Relaxed structures from a DFT study of a free-standing (111) film of 5 cation layers cut from monoclinic (P21/c) Hf0.5Zr0.5O2; Hf and Zr in alternate planes, bare

They can include metastable forms, forms that only their symmetry keeps from distorting, and reference structures, such as a clean host or a free molecule. Many lattices were held, and may come from another functional. Learned potentials proposed many of the starting structures, and made any amorphous part.

A film (10 Hf, 40 O and 10 Zr atoms), relaxed in r2SCAN+rVV10:
60
Lattice="7.2949 0 0 -3.1298 6.7151 0 0 0 27.5" pbc="T T F"
O -1.125 6.086 7
O -0.328 1.216 7.324
O 1.755 5.384 7.276
O 3.463 2.085 7.528
Zr 1.64 1.056 7.941
Zr 5.213 0.657 7.999
Hf -0.123 4.854 8.223
Hf 3.179 4.103 8.285
O 1.264 3.235 8.621
O 5.246 4.114 8.639
O 0.147 6.636 9.14
O 3.111 5.943 9.275
O 5.505 1.623 9.785
O 1.106 0.961 10.005
O 3.268 3.396 10.205
O -0.157 4.412 10.406
Zr 5.279 3.41 10.724
Zr 1.357 2.933 10.847
Hf 6.531 0.227 11.014
Hf -0.482 6.491 11.135
O -2.376 5.513 11.457
O 1.51 6.527 11.638
O -0.467 2.204 11.856
O 2.402 1.524 12.112
O 1.851 3.964 12.571
O 4.678 3.247 12.815
O -0.415 5.613 13.071
O 3.466 6.679 13.243
Zr 1.57 5.694 13.62
Zr -2.323 5.202 13.683
Hf 2.821 2.548 13.842
Hf 6.218 2.05 13.898
O 4.315 1.091 14.268
O 0.916 2.122 14.416
O 3.11 4.487 14.727
O -1.317 3.77 14.955
O -1.867 6.211 15.417
O 0.954 5.525 15.684
O 6.285 1.203 15.844
O 2.861 2.255 16.06
Zr 0.97 1.256 16.387
Zr 4.391 0.805 16.501
Hf -0.863 4.803 16.678
Hf 2.507 4.327 16.796
O 0.639 3.356 17.12
O 4.528 4.334 17.293
O 2.518 0.054 17.534
O 2.333 6.118 17.718
O 4.706 1.786 18.247
O 0.348 1.098 18.399
O 2.555 3.646 18.84
O -0.791 4.536 18.911
Zr 0.638 2.886 19.341
Zr 4.606 3.64 19.253
Hf 5.721 0.365 19.489
Hf -1.131 6.665 19.549
O 4.315 5.705 19.994
O 0.826 6.512 20.154
O 6.041 2.326 20.257
O 1.687 1.662 20.5
